Relaxed structures from a DFT study of interstitial Li at the threading screw (c-type) dislocation in GaN (P63mc)

They can include metastable forms and reference structures, such as a clean host or a free molecule. Learned potentials proposed many of the starting structures, and made any amorphous part.

The defect in the dipole's cell (Ga336LiN336, net moment 1 μB), relaxed in r2SCAN:
673
Lattice="17.5781 -19.2567 2.5678 20.6375 19.2567 -2.5087 0 0 10.3674" pbc="T T T"
N 15.384 13.28 -1.423
N 16.966 10.523 -1.349
N 23.31 10.565 -1.286
N 24.895 13.336 -1.285
N 20.143 10.539 -1.242
N 18.568 13.281 -1.215
N 21.729 13.317 -1.168
N 20.139 16.067 -0.981
N 23.302 16.092 -1.004
Ga 13.745 8.692 -0.923
Ga 26.499 8.757 -0.837
Ga 15.344 11.438 -0.817
Ga 15.337 5.945 -0.654
Ga 16.935 8.695 -0.684
Ga 24.915 11.489 -0.713
Ga 24.902 5.999 -0.616
Ga 20.129 8.71 -0.585
Ga 23.316 8.733 -0.637
Ga 18.54 11.439 -0.628
Ga 21.727 11.468 -0.593
Ga 16.956 14.16 -0.608
Ga 18.531 5.96 -0.494
Ga 21.719 5.978 -0.479
Ga 20.134 14.201 -0.48
Ga 23.321 14.224 -0.513
N 4.266 3.244 -0.267
Ga 16.944 3.21 -0.314
Ga 20.129 3.223 -0.25
Ga 23.303 3.246 -0.291
Ga 18.538 16.933 -0.292
Ga 21.715 16.96 -0.249
Ga 12.197 0.459 0.024
Ga 15.381 0.464 0.001
Ga 18.562 0.468 0.021
Ga 21.732 0.481 0.041
Ga 24.88 0.512 0.03
N 32.935 3.264 0.005
N 7.504 3.231 0.051
N 9.267 0.389 0.234
Ga 2.654 2.288 0.21
Ga 17.005 -2.286 0.334
Ga 5.838 2.286 0.343
Ga 34.547 2.257 0.312
Ga 23.378 -2.265 0.398
Ga 13.824 -2.284 0.49
Ga 31.377 2.209 0.493
N 9.054 5.949 0.496
N 31.235 5.968 0.544
Ga 26.557 -2.238 0.618
N 10.617 8.699 0.688
Ga 24.976 -5.02 0.783
N 8.949 -3.144 0.782
N 10.741 3.213 0.806
N 29.676 3.174 0.795
Ga 32.9 5.054 0.835
N 29.659 8.732 0.786
N 7.43 -5.919 0.934
Ga 12.244 -5.021 0.919
Ga 10.635 -2.243 0.944
Ga 9.054 2.383 0.869
Ga 7.397 5.031 0.866
N 12.219 5.941 0.97
N 28.074 5.962 1.04
N 13.788 8.69 1.032
Ga 26.562 -7.793 1.072
N 31.387 -3.198 1.089
Ga 8.984 7.776 1.144
N 26.48 8.736 1.116
N 15.389 11.427 1.136
Ga 10.65 -7.763 1.164
Ga 28.138 -5.028 1.171
N 24.895 11.499 1.241
N 5.818 -3.163 1.315
N 15.366 5.916 1.302
N 24.901 5.953 1.34
N 16.959 8.679 1.27
N 23.308 8.72 1.317
N 18.556 11.446 1.325
N 16.99 14.185 1.345
Ga 29.736 -7.801 1.431
Ga 9.064 -4.981 1.375
N 13.796 3.133 1.443
N 26.531 3.169 1.443
Ga 10.581 5.022 1.388
Ga 29.721 4.988 1.42
N 20.134 8.698 1.368
N 21.724 11.476 1.36
N 23.31 14.253 1.441
Ga 7.474 -7.76 1.524
N 34.575 -3.245 1.452
Ga 29.697 -2.299 1.478
N 18.544 5.929 1.46
N 21.723 5.945 1.475
Ga 12.16 7.783 1.532
N 20.142 14.228 1.473
Ga 31.328 -5.061 1.648
N 16.965 3.162 1.643
Ga 28.111 7.813 1.607
Ga 13.752 10.53 1.633
N 33.049 -0.55 1.683
N 7.168 -0.374 1.659
N 28.247 0.385 1.721
N 20.146 3.177 1.704
N 23.331 3.184 1.662
Ga 26.518 10.574 1.746
N 18.557 16.979 1.663
N 21.719 17 1.705
Ga 5.876 -5.027 1.792
N 1.048 -0.417 1.823
N 4.177 -0.392 1.792
Ga 15.341 7.778 1.838
Ga 15.368 13.245 1.811
Ga 7.401 -2.253 1.889
N 36.115 -0.439 1.859
Ga 13.746 5.024 1.87
Ga 26.526 5.053 1.906
Ga 24.923 7.813 1.894
Ga 16.947 10.519 1.883
Ga 23.33 10.561 1.944
Ga 24.927 13.323 1.943
N 29.5 -0.364 2.004
N 12.249 0.285 1.98
N 15.41 0.392 1.957
N 18.584 0.416 1.977
N 21.771 0.425 1.998
N 24.975 0.416 1.992
Ga 28.211 2.318 1.969
Ga 18.538 7.786 2.005
Ga 21.732 7.802 2.026
Ga 20.14 10.538 1.991
Ga 18.553 13.267 2.021
Ga 32.961 -2.406 2.073
Ga 12.227 2.215 2.057
Ga 16.942 5.038 2.107
Ga 23.329 5.059 2.132
Ga 21.735 13.3 2.062
N 15.459 -16.012 2.246
N 18.643 -16.015 2.22
Ga 4.255 -2.279 2.179
N 2.651 2.35 2.166
Ga 20.136 5.049 2.187
Ga 20.135 16.036 2.25
Ga 23.325 16.058 2.225
N 17.014 -2.339 2.288
N 20.205 -2.326 2.275
Ga 31.424 0.215 2.266
Ga 8.809 0.342 2.306
Ga 15.375 2.284 2.326
Ga 24.946 2.315 2.334
N 34.632 2.299 2.257
N 5.819 2.379 2.292
N 13.836 -2.364 2.441
N 23.408 -2.32 2.357
N 31.701 2.099 2.407
Ga 18.555 2.297 2.414
Ga 21.744 2.308 2.428
N 17.017 -13.281 2.486
N 20.223 -13.28 2.497
N 18.612 -5.071 2.491
N 21.809 -5.062 2.539
N 13.816 -13.267 2.64
N 18.614 -10.545 2.6
N 17.013 -7.81 2.634
N 20.213 -7.805 2.617
N 15.417 -5.082 2.592
N 26.642 -2.338 2.597
Ga 34.52 0.4 2.6
Ga 37.682 0.444 2.621
Ga 2.616 0.461 2.569
Ga 5.725 0.474 2.576
N 23.431 -13.288 2.682
N 15.411 -10.544 2.684
N 21.819 -10.544 2.677
N 25.006 -5.051 2.739
Ga 17.001 -0.456 2.711
Ga 20.178 -0.446 2.721
Ga 17.055 -16.972 2.758
N 13.812 -7.816 2.807
N 23.413 -7.801 2.753
Ga 13.843 -0.462 2.76
Ga 23.368 -0.431 2.758
Ga 26.573 -0.426 2.78
N 8.97 2.268 2.826
N 7.426 5.06 2.819
N 32.861 5.09 2.793
N 25.016 -10.554 2.91
N 12.199 -10.537 2.934
N 12.232 -5.092 2.872
N 10.68 -2.424 2.904
Ga 18.621 -14.219 3.04
N 26.596 -7.809 3.028
Ga 18.614 -3.202 2.988
Ga 21.799 -3.19 3.026
Ga 4.221 3.214 2.962
Ga 33.121 3.222 3.022
Ga 15.436 -14.225 3.098
Ga 21.801 -14.22 3.134
N 10.61 -7.771 3.121
N 28.185 -5.09 3.13
Ga 15.442 -3.212 3.076
Ga 10.717 -0.538 3.11
N 9.031 7.766 3.102
Ga 17.023 -11.467 3.229
Ga 20.207 -11.464 3.231
Ga 17.028 -5.96 3.21
Ga 20.208 -5.951 3.186
Ga 24.996 -3.168 3.193
Ga 15.434 -8.715 3.347
Ga 18.616 -8.711 3.256
Ga 21.797 -8.707 3.32
Ga 23.388 -5.943 3.312
N 9.011 -4.991 3.336
Ga 7.385 3.18 3.265
N 10.626 4.969 3.35
Ga 13.838 -11.457 3.39
Ga 23.385 -11.469 3.395
N 29.781 -7.81 3.387
Ga 13.853 -5.975 3.394
Ga 12.302 -3.242 3.373
N 29.891 -2.556 3.413
N 29.577 5.01 3.405
Ga 24.971 -8.717 3.533
N 7.433 -7.753 3.481
N 12.201 7.75 3.489
Ga 12.239 -8.704 3.589
Ga 26.545 -5.966 3.601
N 31.413 -5.11 3.598
N 28.05 7.823 3.56
N 13.787 10.527 3.589
Ga 10.652 -11.468 3.729
Ga 10.656 -5.932 3.741
N 5.846 -4.979 3.75
Ga 28.162 -3.265 3.701
Ga 8.98 5.926 3.721
N 26.48 10.58 3.699
N 7.432 -2.172 3.848
N 13.791 4.982 3.828
Ga 31.256 5.912 3.757
N 15.371 7.761 3.793
N 24.885 7.809 3.847
N 16.961 10.533 3.836
N 15.375 13.304 3.763
Ga 9.063 -8.691 3.933
Ga 28.146 -8.719 3.86
N 27.876 2.238 3.928
N 26.438 5.043 3.863
Ga 10.571 8.699 3.916
N 20.136 10.55 3.943
N 23.308 10.566 3.897
N 24.893 13.336 3.898
Ga 29.744 -5.979 4.01
Ga 9.081 -3.165 3.987
N 33.015 -2.359 4.025
Ga 29.661 -0.758 3.998
N 12.239 2.172 4.001
Ga 10.565 3.136 3.998
N 18.546 7.778 3.958
N 21.717 7.795 3.978
Ga 29.697 8.724 4.011
N 18.546 13.311 3.974
N 21.721 13.325 4.016
N 4.259 -2.232 4.135
N 16.958 5.009 4.061
N 20.127 5.026 4.139
N 23.288 5.04 4.084
Ga 7.478 -5.927 4.162
N 31.374 0.065 4.239
Ga 12.15 5.93 4.197
N 20.117 16.086 4.206
N 23.294 16.096 4.18
Ga 31.377 -3.318 4.343
Ga 31.298 1.94 4.299
N 15.375 2.243 4.279
N 24.82 2.27 4.282
Ga 28.057 6.021 4.25
Ga 13.745 8.698 4.26
Ga 26.499 8.752 4.342
N 18.544 2.261 4.367
N 21.701 2.271 4.379
Ga 29.343 3.35 4.388
Ga 15.341 11.455 4.366
Ga 5.898 -3.174 4.541
N 2.65 0.502 4.521
N 5.853 0.536 4.508
Ga 15.336 5.948 4.529
Ga 16.933 8.702 4.499
Ga 23.315 8.734 4.546
Ga 24.915 11.488 4.469
N 34.49 0.454 4.559
N 37.679 0.489 4.577
Ga 24.894 5.997 4.57
Ga 20.125 8.717 4.598
Ga 18.53 11.458 4.555
Ga 21.724 11.473 4.591
Ga 16.93 14.212 4.576
N 17.078 -16.925 4.715
Ga 34.548 -3.275 4.696
N 13.774 -0.512 4.715
N 16.972 -0.495 4.666
N 20.151 -0.486 4.675
N 23.306 -0.483 4.71
N 26.395 -0.484 4.742
Ga 13.737 3.197 4.665
Ga 26.412 3.253 4.681
Ga 18.528 5.963 4.689
Ga 21.714 5.98 4.704
Ga 20.124 14.215 4.704
Ga 23.318 14.227 4.67
N 18.596 -3.229 4.943
Ga 7.508 -0.405 4.899
N 4.256 3.242 4.919
Ga 16.941 3.211 4.869
Ga 20.122 3.224 4.932
Ga 23.284 3.242 4.89
Ga 18.513 16.965 4.894
Ga 21.704 16.967 4.934
N 18.618 -14.172 4.996
N 15.39 -3.236 5.032
N 21.8 -3.225 4.982
Ga 32.935 -0.6 4.987
Ga 4.261 -0.449 5.027
Ga 28.017 0.496 4.981
N 32.775 3.141 5.037
N 15.422 -14.182 5.059
N 21.81 -14.165 5.088
N 20.21 -5.964 5.141
Ga 1.061 -0.463 5.053
Ga 36.092 -0.484 5.086
N 10.464 -0.408 5.089
N 17.01 -11.438 5.184
N 20.212 -11.435 5.185
N 18.61 -8.702 5.209
N 17.004 -5.968 5.164
N 25.011 -3.219 5.155
Ga 12.195 0.459 5.208
Ga 15.38 0.464 5.185
Ga 18.56 0.467 5.205
Ga 21.727 0.48 5.225
Ga 24.87 0.508 5.218
N 7.499 3.23 5.235
N 13.807 -11.438 5.348
N 23.413 -11.448 5.35
N 15.404 -8.704 5.302
N 21.815 -8.703 5.274
N 23.417 -5.964 5.268
N 12.166 -3.209 5.336
N 13.794 -5.968 5.351
N 9.263 0.387 5.417
Ga 2.64 2.287 5.396
Ga 15.521 -16.065 5.5
Ga 18.644 -16.049 5.455
N 12.194 -8.711 5.546
N 25.015 -8.717 5.49
Ga 17.004 -2.287 5.517
Ga 20.19 -2.281 5.503
Ga 34.429 2.245 5.498
Ga 5.832 2.285 5.527
N 26.617 -5.956 5.56
Ga 23.376 -2.267 5.581
Ga 17.026 -13.298 5.714
Ga 20.204 -13.292 5.726
N 10.597 -11.489 5.689
N 10.59 -5.936 5.701
Ga 18.609 -5.036 5.722
N 28.243 -3.16 5.662
Ga 13.823 -2.286 5.674
N 9.052 5.949 5.68
N 31.183 5.949 5.726
Ga 18.612 -10.542 5.831
N 28.196 -8.728 5.817
Ga 20.205 -7.787 5.847
Ga 15.424 -5.041 5.823
Ga 21.796 -5.03 5.768
Ga 26.553 -2.237 5.806
Ga 13.849 -13.294 5.867
Ga 23.382 -13.3 5.909
Ga 15.429 -10.544 5.915
Ga 21.796 -10.541 5.907
N 9.018 -8.699 5.89
Ga 17.019 -7.791 5.865
N 10.617 8.702 5.872
Ga 13.83 -7.795 6.036
Ga 23.39 -7.786 5.982
N 29.789 -5.951 5.968
Ga 24.977 -5.018 5.968
N 8.947 -3.146 5.966
N 10.737 3.212 5.989
Ga 7.394 5.03 6.049
Ga 32.864 5.029 6.013
N 29.647 8.742 5.969
Ga 24.979 -10.553 6.138
N 7.43 -5.923 6.118
Ga 12.243 -5.024 6.103
Ga 10.634 -2.245 6.128
Ga 9.051 2.382 6.052
Ga 12.232 -10.555 6.157
N 29.249 3.424 6.231
N 12.217 5.942 6.153
N 27.964 6.075 6.202
N 13.787 8.694 6.215
Ga 10.649 -7.77 6.347
Ga 26.567 -7.783 6.257
N 31.364 -3.146 6.281
Ga 8.984 7.777 6.327
N 26.444 8.778 6.295
N 15.386 11.436 6.318
Ga 28.151 -4.995 6.357
Li 31.107 3.12 6.397
N 24.883 11.515 6.423
N 5.815 -3.163 6.499
N 15.363 5.917 6.485
N 24.862 5.976 6.523
N 16.955 8.684 6.453
N 23.294 8.731 6.499
N 18.55 11.454 6.507
N 21.717 11.482 6.543
N 16.983 14.205 6.525
Ga 29.737 -7.788 6.614
Ga 9.063 -4.983 6.559
N 13.793 3.134 6.626
N 26.373 3.194 6.63
Ga 10.579 5.021 6.571
N 18.537 5.932 6.643
N 20.127 8.704 6.55
N 23.306 14.258 6.624
Ga 7.474 -7.765 6.707
N 34.516 -3.163 6.651
Ga 29.736 -2.162 6.698
Ga 29.58 5.199 6.706
N 21.706 5.952 6.658
Ga 12.159 7.784 6.715
N 20.14 14.234 6.656
Ga 31.322 -5.023 6.83
N 7.163 -0.374 6.842
N 16.958 3.163 6.826
N 23.279 3.19 6.846
Ga 28.068 7.884 6.804
Ga 13.752 10.533 6.816
N 18.563 16.991 6.845
N 28.219 0.405 6.935
N 20.127 3.179 6.887
Ga 26.504 10.6 6.933
N 21.723 17.003 6.887
Ga 5.875 -5.028 6.975
N 1.024 -0.407 7.008
N 4.167 -0.39 6.976
N 36.06 -0.401 7.043
N 32.82 -0.317 6.961
Ga 15.339 7.779 7.021
Ga 15.367 13.253 6.992
Ga 7.399 -2.254 7.073
N 15.408 0.391 7.141
Ga 13.744 5.024 7.054
Ga 26.478 5.078 7.088
Ga 24.906 7.829 7.079
Ga 16.945 10.523 7.065
Ga 23.323 10.569 7.128
Ga 24.923 13.332 7.128
N 29.552 -0.208 7.221
N 12.247 0.285 7.164
N 18.58 0.415 7.161
N 21.762 0.424 7.183
N 24.959 0.42 7.182
Ga 12.225 2.215 7.24
Ga 28.009 2.335 7.195
Ga 18.533 7.789 7.188
Ga 21.723 7.808 7.209
Ga 20.135 10.543 7.173
Ga 18.548 13.274 7.2
Ga 21.733 13.304 7.245
Ga 32.889 -2.264 7.262
Ga 16.937 5.039 7.291
Ga 23.306 5.065 7.315
N 18.619 -16.023 7.411
Ga 4.25 -2.278 7.363
N 2.626 2.352 7.35
Ga 20.126 5.051 7.37
Ga 20.138 16.038 7.432
Ga 23.326 16.061 7.408
N 15.398 -16.04 7.455
N 17.012 -2.34 7.472
N 20.203 -2.329 7.458
N 23.405 -2.324 7.54
Ga 8.805 0.34 7.489
Ga 15.37 2.285 7.51
Ga 24.873 2.319 7.538
N 5.809 2.378 7.475
N 34.417 2.386 7.462
N 13.835 -2.364 7.625
Ga 18.545 2.297 7.599
Ga 21.717 2.307 7.614
N 17.001 -13.291 7.668
N 20.215 -13.283 7.681
N 18.611 -5.073 7.675
N 21.809 -5.065 7.723
N 13.78 -13.301 7.825
N 18.608 -10.55 7.785
N 17.009 -7.816 7.818
N 20.211 -7.808 7.801
N 15.417 -5.084 7.776
N 26.637 -2.34 7.785
Ga 2.603 0.463 7.752
Ga 5.719 0.474 7.759
Ga 34.466 0.472 7.778
Ga 37.654 0.455 7.809
Ga 31.307 0.72 7.764
N 23.428 -13.289 7.866
N 15.399 -10.557 7.869
N 21.816 -10.546 7.861
N 23.412 -7.801 7.936
N 25.006 -5.051 7.923
Ga 13.842 -0.462 7.943
Ga 16.999 -0.457 7.895
Ga 20.173 -0.449 7.905
Ga 23.359 -0.437 7.942
Ga 17.023 -16.981 7.953
N 13.809 -7.82 7.99
Ga 26.565 -0.431 7.965
N 8.965 2.266 8.008
N 7.423 5.058 8.002
N 32.845 5.122 7.978
N 25.016 -10.552 8.094
N 12.191 -10.543 8.114
N 12.233 -5.092 8.055
N 10.68 -2.424 8.088
N 31.148 2.564 8.144
Ga 4.208 3.213 8.144
Ga 18.61 -14.222 8.224
N 26.6 -7.801 8.212
Ga 18.612 -3.204 8.172
Ga 21.797 -3.193 8.21
Ga 15.419 -14.238 8.284
Ga 21.796 -14.22 8.318
N 10.61 -7.769 8.303
N 28.199 -5.064 8.314
Ga 15.441 -3.213 8.259
Ga 10.715 -0.537 8.293
N 9.029 7.763 8.285
Ga 17.017 -11.474 8.414
Ga 20.203 -11.466 8.415
Ga 18.614 -8.714 8.44
Ga 17.026 -5.963 8.394
Ga 20.207 -5.954 8.37
Ga 24.994 -3.17 8.38
Ga 7.38 3.178 8.447
Ga 32.887 3.253 8.436
Ga 15.43 -8.722 8.531
Ga 21.797 -8.708 8.504
Ga 23.389 -5.944 8.496
N 9.012 -4.99 8.519
N 10.625 4.967 8.533
Ga 13.825 -11.47 8.577
Ga 23.385 -11.468 8.579
N 29.782 -7.802 8.571
Ga 13.853 -5.977 8.577
Ga 12.302 -3.241 8.556
N 29.918 -2.455 8.64
N 29.593 5.137 8.633
Ga 24.973 -8.713 8.716
N 7.43 -7.747 8.665
N 12.201 7.747 8.673
Ga 12.237 -8.705 8.772
Ga 26.556 -5.953 8.78
N 31.412 -5.088 8.779
N 28.045 7.841 8.758
N 13.787 10.518 8.772
Ga 10.644 -11.461 8.905
Ga 10.656 -5.931 8.925
N 5.845 -4.977 8.933
Ga 28.189 -3.23 8.869
Ga 8.979 5.923 8.905
N 26.478 10.587 8.887
Ga 28.148 -8.715 9.042
N 7.434 -2.171 9.031
N 13.791 4.981 9.011
N 26.449 5.065 9.044
Ga 31.286 5.98 8.953
N 15.372 7.757 8.977
N 24.885 7.814 9.033
Ga 9.062 -8.681 9.117
N 27.945 2.297 9.121
N 18.548 7.773 9.142
Ga 10.57 8.694 9.099
Ga 29.747 -5.97 9.194
Ga 9.082 -3.164 9.17
N 33.013 -2.299 9.194
N 12.24 2.172 9.185
Ga 10.564 3.135 9.183
Ga 29.613 3.278 9.187
N 16.96 5.007 9.245
N 21.72 7.792 9.162
Ga 29.697 8.738 9.197
Ga 7.478 -5.922 9.345
N 4.261 -2.231 9.318
Ga 29.757 -0.653 9.274
N 20.131 5.024 9.323
N 23.294 5.042 9.268
Ga 12.15 5.928 9.381
Ga 31.394 -3.3 9.523
N 15.377 2.243 9.463
N 24.859 2.29 9.488
Ga 28.07 6.027 9.46
N 18.549 2.261 9.553
N 21.714 2.274 9.567
Ga 5.9 -3.173 9.724
N 2.661 0.503 9.704
N 5.858 0.536 9.691
N 34.55 0.499 9.724
N 16.974 -0.494 9.85
N 31.375 0.378 9.784
N 37.701 0.494 9.761
Ga 13.737 3.196 9.849
N 17.011 -16.913 9.905
Ga 34.548 -3.256 9.867
N 13.775 -0.512 9.899
N 20.154 -0.484 9.859
N 23.312 -0.479 9.894
N 26.407 -0.478 9.922
Ga 26.479 3.273 9.858
N 18.598 -3.228 10.127
Ga 32.977 -0.554 10.114
Ga 7.512 -0.404 10.082
Ga 28.017 0.534 10.129
N 15.408 -14.166 10.236
N 18.608 -14.171 10.177
N 15.392 -3.234 10.215
N 21.802 -3.223 10.166
Ga 1.074 -0.463 10.237
Ga 4.268 -0.449 10.211
N 21.804 -14.166 10.271
N 17.005 -5.966 10.347
N 20.211 -5.964 10.324
N 25.011 -3.219 10.34
Ga 36.114 -0.479 10.269
N 10.466 -0.407 10.272
N 17.009 -11.438 10.367
N 20.21 -11.437 10.368
N 18.611 -8.702 10.393
N 23.41 -11.45 10.533
N 13.807 -11.426 10.529
N 15.406 -8.7 10.484
N 21.814 -8.704 10.458
N 13.796 -5.962 10.533
N 23.416 -5.965 10.452
N 12.167 -3.207 10.519
Ga 18.61 -16.048 10.635
Ga 15.42 -16.051 10.662
N 12.198 -8.695 10.728
N 25.012 -8.722 10.672
N 26.609 -5.97 10.739
Ga 20.191 -2.28 10.686
N 28.225 -3.204 10.826
Ga 17.018 -13.3 10.898
Ga 20.199 -13.295 10.909
N 10.603 -11.442 10.863
N 10.591 -5.931 10.884
Ga 18.61 -5.035 10.905
Ga 13.843 -13.285 11.049
Ga 18.611 -10.543 11.014
N 28.194 -8.734 11
Ga 17.021 -7.789 11.048
Ga 20.205 -7.787 11.031
Ga 15.426 -5.039 11.006
Ga 21.796 -5.03 10.952
Ga 23.379 -13.303 11.092
Ga 15.43 -10.54 11.098
Ga 21.795 -10.543 11.091
N 9.017 -8.687 11.073
Ga 13.834 -7.788 11.22
Ga 23.389 -7.787 11.165
N 29.787 -5.968 11.151
Ga 24.977 -10.557 11.321
Ga 12.24 -10.534 11.343
